Relaxed structures: Fm-3m CoSi2(111) on P63mc AlN(0001)A

3 cells of CoSi2(111) on 4 of AlN(0001)A, with [11-2] along [11-20]; the film is strained by −4.6% and −4.6% in the plane and +4.3% along its normal. The learned potential PET-MAD placed the film on the substrate, for up to three pairs of terminations. DFT then relaxed up to 6 Å on each side of the interface, with the rest of the substrate held and the rest of the film rigid, and the same atoms of each slab alone.

The interface (36 Al, 12 Co, 36 N and 24 Si atoms), relaxed in r2SCAN+rVV10:
108
Lattice="6.2031 0 0 -3.1016 5.3721 0 0 0 48" pbc="T T F"
Al 4.652 2.683 6.825
N 4.652 1.018 7.666
N -0.111 3.517 7.67
N 3.21 3.516 7.669
N 1.548 0.893 7.911
Al 1.549 4.474 8.069
Al 0.085 1.739 8.427
Al 3.015 1.738 8.427
Al -1.552 4.575 8.427
N 1.549 4.475 10.084
N -0.009 1.795 10.29
N 3.11 1.794 10.291
N -1.552 4.465 10.291
Al 1.55 0.893 10.844
Al 4.651 0.88 10.827
Al 0.01 3.589 10.826
Al 3.088 3.586 10.824
N 1.551 0.895 12.721
N 4.652 0.895 12.721
N 0 3.581 12.721
N 3.102 3.581 12.721
Al 0 1.791 13.309
Al 3.102 1.791 13.309
Al -1.551 4.477 13.309
Al 1.551 4.477 13.309
N 0 1.791 15.206
N 3.102 1.791 15.206
N -1.551 4.477 15.206
N 1.551 4.477 15.206
Al 1.551 0.895 15.795
Al 4.652 0.895 15.795
Al 0 3.581 15.795
Al 3.102 3.581 15.795
N 1.551 0.895 17.692
N 4.652 0.895 17.692
N 0 3.581 17.692
N 3.102 3.581 17.692
Al 0 1.791 18.281
Al 3.102 1.791 18.281
Al -1.551 4.477 18.281
Al 1.551 4.477 18.281
N 0 1.791 20.178
N 3.102 1.791 20.178
N -1.551 4.477 20.178
N 1.551 4.477 20.178
Al 1.551 0.895 20.767
Al 4.652 0.895 20.767
Al 0 3.581 20.767
Al 3.102 3.581 20.767
N 1.551 0.895 22.664
N 4.652 0.895 22.664
N 0 3.581 22.664
N 3.102 3.581 22.664
Al 1.55 4.473 23.243
Al -0.003 1.795 23.258
Al 3.104 1.791 23.264
Al -1.546 4.476 23.255
N -1.534 4.482 25.15
N 1.555 4.458 25.126
N -0.015 1.8 25.156
N 3.114 1.793 25.176
Al 1.533 0.901 25.739
Al 4.664 0.854 25.732
Al 3.114 3.606 25.732
Al 0.012 3.59 25.768
N 4.647 0.749 27.635
N 1.514 0.936 27.601
N 3.096 3.639 27.633
N 0.068 3.626 27.702
Al 3.102 1.771 28.092
Al -0.037 1.787 28.357
Si 1.601 4.406 28.386
Al -1.513 4.576 28.419
Si -0.052 0.181 30.366
Si 3.025 1.981 30.45
Co 1.7 3.816 30.782
Co -0.968 2.172 30.901
Co -0.997 5.323 30.925
Si 4.122 0.282 31.831
Si 1.023 1.911 31.827
Si 3.952 3.758 31.83
Si 2.034 0.136 33.288
Si -1.058 2.027 33.286
Si 1.939 3.774 33.271
Co 4.101 0.229 34.13
Co 1.007 1.951 34.128
Co 4.02 3.767 34.124
Si -0.063 3.776 35.024
Si -0.053 0.198 35.08
Si 3.046 1.982 35.086
Si 4.077 0.19 36.498
Si 0.975 1.981 36.498
Si -2.127 3.772 36.498
Co -0.061 0.19 37.372
Co 3.041 1.981 37.372
Co -0.061 3.772 37.372
Si 2.008 0.191 38.239
Si -1.094 1.981 38.239
Si 2.008 3.772 38.239
Si -0.061 0.189 39.676
Si 3.04 1.98 39.676
Si -0.061 3.771 39.676
Co 2.006 0.188 40.566
Co -1.096 1.979 40.566
Co 2.006 3.769 40.566
Si 4.072 0.19 41.276
Si 0.971 1.981 41.276
Si -2.131 3.771 41.276

The strained slab of Fm-3m CoSi2(111) alone (12 Co and 24 Si atoms), relaxed in r2SCAN+rVV10:
36
Lattice="6.2031 0 0 -3.1016 5.3721 0 0 0 24" pbc="T T F"
Si -0.039 0.174 6.341
Si 3.062 1.965 6.341
Si -0.039 3.755 6.341
Co 2.032 0.181 7.12
Co -1.069 1.971 7.12
Co 2.032 3.762 7.12
Si 4.101 0.182 8.031
Si 0.999 1.973 8.031
Si -2.102 3.764 8.031
Si 2.032 0.179 9.455
Si -1.07 1.97 9.455
Si 2.032 3.76 9.455
Co 4.1 0.18 10.357
Co 0.998 1.97 10.357
Co -2.103 3.761 10.357
Si -0.035 0.18 11.275
Si 3.066 1.971 11.275
Si -0.035 3.762 11.275
Si 4.103 0.184 12.714
Si 1.001 1.975 12.714
Si -2.101 3.766 12.714
Co -0.035 0.184 13.588
Co 3.067 1.975 13.588
Co -0.035 3.766 13.588
Si 2.034 0.185 14.455
Si -1.068 1.975 14.455
Si 2.034 3.766 14.455
Si -0.036 0.183 15.892
Si 3.066 1.974 15.892
Si -0.036 3.764 15.892
Co 2.032 0.182 16.782
Co -1.07 1.973 16.782
Co 2.032 3.763 16.782
Si 4.098 0.184 17.492
Si 0.997 1.975 17.492
Si -2.105 3.765 17.492

The interface (36 Al, 12 Co, 36 N and 24 Si atoms), relaxed in r2SCAN+rVV10:
108
Lattice="6.2031 0 0 -3.1016 5.3721 0 0 0 48" pbc="T T F"
N 1.55 0.866 6.98
N -0.026 3.592 6.979
N 3.122 3.594 6.977
Al -1.552 4.475 7.426
Al 0.213 1.912 7.513
Al 2.885 1.915 7.512
Al 1.548 4.227 7.512
N -0.023 1.776 9.367
N 3.123 1.777 9.366
N -1.551 4.476 9.395
N 1.55 4.501 9.366
Al 1.55 0.866 9.941
Al -0.026 3.595 9.941
Al 3.126 3.595 9.941
Al 4.651 0.894 9.967
N 1.551 0.895 11.838
N 4.652 0.895 11.838
N 0 3.581 11.838
N 3.102 3.581 11.838
Al 0 1.791 12.427
Al 3.102 1.791 12.427
Al -1.551 4.477 12.427
Al 1.551 4.477 12.427
N 0 1.791 14.324
N 3.102 1.791 14.324
N -1.551 4.477 14.324
N 1.551 4.477 14.324
Al 1.551 0.895 14.912
Al 4.652 0.895 14.912
Al 0 3.581 14.912
Al 3.102 3.581 14.912
N 1.551 0.895 16.81
N 4.652 0.895 16.81
N 0 3.581 16.81
N 3.102 3.581 16.81
Al 0 1.791 17.398
Al 3.102 1.791 17.398
Al -1.551 4.477 17.398
Al 1.551 4.477 17.398
N 0 1.791 19.296
N 3.102 1.791 19.296
N -1.551 4.477 19.296
N 1.551 4.477 19.296
Al 1.551 0.895 19.884
Al 4.652 0.895 19.884
Al 0 3.581 19.884
Al 3.102 3.581 19.884
N 1.551 0.895 21.782
N 4.652 0.895 21.782
N 0 3.581 21.782
N 3.102 3.581 21.782
Al 0 1.791 22.37
Al 3.102 1.791 22.37
Al -1.551 4.477 22.37
Al 1.551 4.477 22.37
N -0.004 1.807 24.289
N 3.095 1.789 24.255
N -1.543 4.483 24.276
N 1.566 4.467 24.271
Al 4.638 0.889 24.829
Al 1.551 0.902 24.86
Al 0.008 3.607 24.877
Al 3.121 3.569 24.858
N 4.614 0.879 26.701
N 1.529 0.926 26.762
N 3.154 3.542 26.763
N 0.023 3.643 26.815
Al -0.065 1.818 27.267
Al 3.099 1.767 27.395
Al -1.556 4.527 27.415
Al 1.64 4.492 27.355
N -0.353 1.791 29.081
Si 6.154 0.009 29.416
Si 2.956 1.503 29.978
Si -0.017 3.216 30.066
Co -1.329 4.965 30.629
Co 2.137 3.626 30.683
Co 5.123 1.322 30.922
Si 1.059 1.559 31.651
Si 4.099 3.141 31.673
Si 0.771 5.098 31.675
Si 2.004 3.33 33.109
Si -1.192 5.03 33.085
Si 5.098 1.425 33.18
Co 0.998 1.499 33.94
Co 4.052 3.247 33.966
Co 0.872 5.043 33.973
Si 3.024 1.483 34.911
Si -0.092 3.246 34.901
Si 3.002 5.062 34.854
Si 0.945 1.473 36.325
Si 4.046 3.264 36.325
Si 0.945 5.054 36.325
Co 3.01 1.473 37.199
Co -0.091 3.263 37.199
Co 3.01 5.054 37.199
Si 5.079 1.473 38.066
Si 1.977 3.264 38.066
Si -1.124 5.054 38.066
Si 3.01 1.471 39.503
Si -0.092 3.262 39.503
Si 3.01 5.053 39.503
Co 5.077 1.47 40.392
Co 1.975 3.261 40.392
Co -1.126 5.052 40.392
Si 0.94 1.472 41.103
Si 4.042 3.263 41.103
Si 0.94 5.054 41.103
